Relaxed structures: Fm-3m ScAs(100) on Fm-3m CdO(100)

4 cells of ScAs(100) on 5 of CdO(100), with [01-1] along [01-3]; the film is strained by −3.8% and −3.8% in the plane and +1.6% along its normal. The learned potential PET-MAD placed the film on the substrate, for up to three pairs of terminations. DFT then relaxed up to 6 Å on each side of the interface, with the rest of the substrate held and the rest of the film rigid, and the same atoms of each slab alone.

The interface (20 As, 50 Cd, 50 O and 20 Sc atoms), relaxed in r2SCAN+rVV10:
140
Lattice="3.3274 6.6548 0 -6.6548 3.3274 0 0 0 50.4" pbc="T T F"
Cd -1.663 1.662 7.7
O -3.328 3.326 7.693
O 0 3.326 7.693
Cd -4.99 4.989 7.7
Cd -1.663 4.989 7.7
Cd 1.665 4.989 7.7
O -3.328 6.654 7.693
O 0 6.654 7.693
O 3.327 6.654 7.693
Cd -1.663 8.317 7.7
O -1.668 1.662 10.036
Cd -3.33 3.325 10.024
Cd -0.003 3.325 10.024
O -4.995 4.989 10.036
O -1.668 4.989 10.036
O 1.66 4.989 10.036
Cd -3.33 6.653 10.024
Cd -0.003 6.653 10.024
Cd 3.325 6.653 10.024
O -1.668 8.317 10.036
O 0 0 12.364
Cd -1.664 1.664 12.364
O -3.327 3.327 12.364
O 0 3.327 12.364
Cd -4.991 4.991 12.364
Cd -1.664 4.991 12.364
Cd 1.664 4.991 12.364
O -3.327 6.655 12.364
O 0 6.655 12.364
Cd -1.664 8.319 12.364
Cd 0 0 14.717
O -1.664 1.664 14.717
Cd -3.327 3.327 14.717
Cd 0 3.327 14.717
O -4.991 4.991 14.717
O -1.664 4.991 14.717
O 1.664 4.991 14.717
Cd -3.327 6.655 14.717
Cd 0 6.655 14.717
O -1.664 8.319 14.717
O 0 0 17.07
Cd -1.664 1.664 17.07
O -3.327 3.327 17.07
O 0 3.327 17.07
Cd -4.991 4.991 17.07
Cd -1.664 4.991 17.07
Cd 1.664 4.991 17.07
O -3.327 6.655 17.07
O 0 6.655 17.07
Cd -1.664 8.319 17.07
Cd 0 0 19.423
O -1.664 1.664 19.423
Cd -3.327 3.327 19.423
Cd 0 3.327 19.423
O -4.991 4.991 19.423
O -1.664 4.991 19.423
O 1.664 4.991 19.423
Cd -3.327 6.655 19.423
Cd 0 6.655 19.423
O -1.664 8.319 19.423
O 0 0 21.776
Cd -1.664 1.664 21.776
O -3.327 3.327 21.776
O 0 3.327 21.776
Cd -4.991 4.991 21.776
Cd -1.664 4.991 21.776
Cd 1.664 4.991 21.776
O -3.327 6.655 21.776
O 0 6.655 21.776
Cd -1.664 8.319 21.776
Cd 0 0 24.128
O -1.664 1.664 24.128
Cd -3.327 3.327 24.128
Cd 0 3.327 24.128
O -4.991 4.991 24.128
O -1.664 4.991 24.128
O 1.664 4.991 24.128
Cd -3.327 6.655 24.128
Cd 0 6.655 24.128
O -1.664 8.319 24.128
Cd -1.663 1.663 26.326
O -3.424 3.383 26.512
O 0.058 3.424 26.512
Cd -1.727 4.979 26.456
Cd 1.728 5 26.456
Cd -5.001 5.054 26.456
O -0.057 6.556 26.511
Cd -1.653 8.253 26.455
O -3.23 9.924 26.511
O -3.327 6.653 26.635
O -1.663 1.66 28.435
Cd -3.587 2.832 28.807
Cd -0.49 3.584 28.808
Cd -6.394 3.815 28.807
Cd 0.493 6.391 28.807
Cd -3.326 6.65 29.024
O -2.399 4.555 29.345
O 2.401 5.418 29.344
O -5.421 5.722 29.343
O -1.23 7.577 29.345
Sc 0.889 2.473 31.381
Sc -2.477 4.209 31.382
Sc 2.481 5.762 31.381
Sc -0.885 7.497 31.382
As -1.662 1.658 31.523
As -4.989 3.322 31.564
As 0.002 4.985 31.564
As -3.326 6.649 31.826
Sc -1.661 1.657 34.292
As 0.83 2.487 34.346
Sc -4.989 3.32 34.336
As -2.491 4.148 34.346
Sc 0.003 4.984 34.336
As 2.496 5.82 34.346
As -0.825 7.482 34.346
Sc -3.325 6.648 34.431
As -1.661 1.657 37.125
Sc 0.835 2.488 37.125
As -4.988 3.32 37.125
Sc -2.493 4.152 37.125
As 0.003 4.984 37.125
Sc 2.498 5.816 37.125
As -3.325 6.648 37.125
Sc -0.829 7.48 37.125
Sc -1.662 1.659 39.9
As 0.832 2.49 39.876
Sc -4.989 3.322 39.9
As -2.495 4.154 39.876
Sc 0.002 4.986 39.9
As 2.496 5.818 39.876
Sc -3.326 6.65 39.9
As -0.832 7.481 39.876
Sc 0.832 2.493 42.546
Sc -2.496 4.157 42.546
Sc 2.495 5.82 42.546
Sc -0.832 7.484 42.546
As -1.662 1.66 42.764
As -4.989 3.324 42.764
As 0.002 4.987 42.764
As -3.326 6.651 42.764

The strained slab of Fm-3m ScAs(100) alone (20 As and 20 Sc atoms), relaxed in r2SCAN+rVV10:
40
Lattice="3.3274 6.6548 0 -6.6548 3.3274 0 0 0 25.6" pbc="T T F"
As -1.657 1.652 7.155
As -4.985 3.316 7.154
As 0.006 4.979 7.154
As -3.321 6.643 7.156
Sc 0.839 2.483 7.364
Sc -2.489 4.147 7.364
Sc 2.502 5.811 7.364
Sc -0.825 7.474 7.364
Sc -1.657 1.652 9.998
Sc -4.985 3.315 9.998
Sc 0.006 4.979 9.998
Sc -3.321 6.643 9.999
As 0.838 2.483 10.051
As -2.489 4.147 10.051
As 2.502 5.811 10.051
As -0.826 7.474 10.051
As -1.657 1.652 12.799
Sc 0.838 2.484 12.799
As -4.985 3.315 12.799
Sc -2.489 4.147 12.799
As 0.006 4.979 12.799
Sc 2.502 5.811 12.799
As -3.321 6.643 12.799
Sc -0.826 7.475 12.799
As 0.835 2.486 15.55
As -2.492 4.149 15.55
As 2.499 5.813 15.55
As -0.828 7.477 15.55
Sc -1.658 1.654 15.573
Sc -4.986 3.318 15.573
Sc 0.005 4.981 15.573
Sc -3.322 6.645 15.573
Sc 0.835 2.488 18.219
Sc -2.492 4.152 18.219
Sc 2.499 5.816 18.219
Sc -0.829 7.479 18.219
As -1.659 1.655 18.437
As -4.986 3.319 18.437
As 0.005 4.982 18.437
As -3.322 6.646 18.437
